Relaxed surfaces of Ba2TmCu3O7 (Pmmm)

Miller indices refer to the conventional cell with roughly a = 3.8 Å, b = 3.9 Å, c = 11.6 Å. A slab's termination, or an adsorbate's site, needn't be the most stable one. Unless it was free, the lattice is the bulk crystal's, which may come from another functional.

A (001) slab (2 Ba, 3 Cu, 7 O and 1 Tm atoms), relaxed in PBEsol with the first 5 atoms held:
13
Lattice="3.7668 0 0 0 3.8446 0 0 0 25.2955" pbc="T T F"
O 0 1.922 10.934
O 1.883 0 10.95
Cu 1.883 1.922 11.242
Ba 0 0 13.221
O 1.883 1.922 13.451
Cu 1.883 1.922 7.914
O 1.883 0 8.217
O 0 1.922 8.253
Tm 0 0 9.474
Cu 1.883 1.922 15.317
O 1.883 0 15.356
Ba 0 0 17.234
O 1.883 1.922 17.233
